Relaxed structures from a DFT study of the gas-phase ligand exchange TiCpCl3 + AlH3 → TiHCpCl2 + AlH2Cl

They can include metastable forms and fragments. Learned potentials proposed many of the starting structures.

A free molecule (5 C, 3 Cl, 5 H and 1 Ti atoms, singlet), relaxed in ωB97X-D3(BJ):
14
pbc="F F F"
Ti 0.635 -0.446 -0.924
C -1.31 0.581 -0.148
H -2.09 0.83 -0.867
C -0.206 1.406 0.198
H 0.006 2.394 -0.211
C 0.603 0.693 1.114
H 1.544 1.037 1.539
C 0.021 -0.584 1.309
H 0.438 -1.395 1.904
C -1.173 -0.644 0.54
H -1.828 -1.508 0.449
Cl 0.349 -2.607 -1.281
Cl 2.827 -0.243 -0.748
Cl 0.184 0.487 -2.874

A free molecule (5 C, 2 Cl, 6 H and 1 Ti atoms, singlet), relaxed in ωB97X-D3(BJ):
14
pbc="F F F"
Ti 0.339 -0.936 -0.71
C -1.197 0.045 0.729
H -2.127 -0.444 1.01
C -1.009 0.921 -0.373
H -1.754 1.166 -1.13
C 0.337 1.357 -0.368
H 0.803 2 -1.115
C 0.989 0.754 0.738
H 2.044 0.849 0.991
C 0.044 -0.054 1.414
H 0.251 -0.691 2.273
Cl 0.291 -0.751 -2.907
Cl 1.956 -2.293 -0.071
H -0.964 -1.925 -0.482

The products' complex (1 Al, 5 C, 3 Cl, 8 H and 1 Ti atoms, singlet), relaxed in ωB97X-D3(BJ):
18
pbc="F F F"
Ti 0.567 -0.41 -0.639
C 0.157 1.834 -0.376
H -0.163 2.48 -1.191
C 1.499 1.557 0
H 2.392 1.892 -0.526
C 1.473 0.71 1.139
H 2.344 0.279 1.635
C 0.119 0.477 1.48
H -0.244 -0.167 2.28
C -0.694 1.159 0.546
H -1.783 1.148 0.528
Cl 2.363 -1.016 -1.781
Cl -3.03 -1.45 1.209
Cl 0.248 -2.594 0.494
Al -1.757 -2.143 -0.333
H -1.13 -0.806 -1.147
H -2.273 -3.225 -1.343
H -0.087 0.274 -1.974

An intermediate (1 Al, 5 C, 3 Cl, 8 H and 1 Ti atoms, singlet), relaxed in ωB97X-D3(BJ):
18
pbc="F F F"
Ti 0.793 -0.427 -0.397
C -0.476 1.272 0.61
H -1.045 1.969 -0.003
C 0.873 1.416 1.004
H 1.539 2.231 0.728
C 1.24 0.255 1.735
H 2.233 0.032 2.123
C 0.106 -0.594 1.811
H 0.074 -1.575 2.278
C -0.953 0.029 1.11
H -1.955 -0.37 0.965
Cl 1.167 -2.616 -0.199
Cl 2.909 0.09 -0.951
Cl 0.236 0.888 -2.448
Al -1.556 -0.412 -2.263
H -1.691 -1.41 -3.476
H -0.734 -1.17 -1.013
H -2.758 0.391 -1.613

The reactants' complex (1 Al, 5 C, 3 Cl, 8 H and 1 Ti atoms, singlet), relaxed in ωB97X-D3(BJ):
18
pbc="F F F"
Ti 1.094 0.187 -0.594
C -0.871 0.815 0.451
H -1.806 0.645 -0.082
C -0.047 1.964 0.349
H -0.25 2.843 -0.26
C 1.121 1.733 1.118
H 1.977 2.403 1.202
C 1.011 0.446 1.708
H 1.771 -0.042 2.318
C -0.222 -0.117 1.303
H -0.599 -1.109 1.545
Cl 0.65 -2.033 -0.99
Cl 3.286 0.112 -0.47
Cl 0.689 1.144 -2.516
Al -1.773 -2.246 -1.267
H -2.169 -2.282 0.283
H -2.069 -0.862 -2.003
H -1.791 -3.6 -2.096
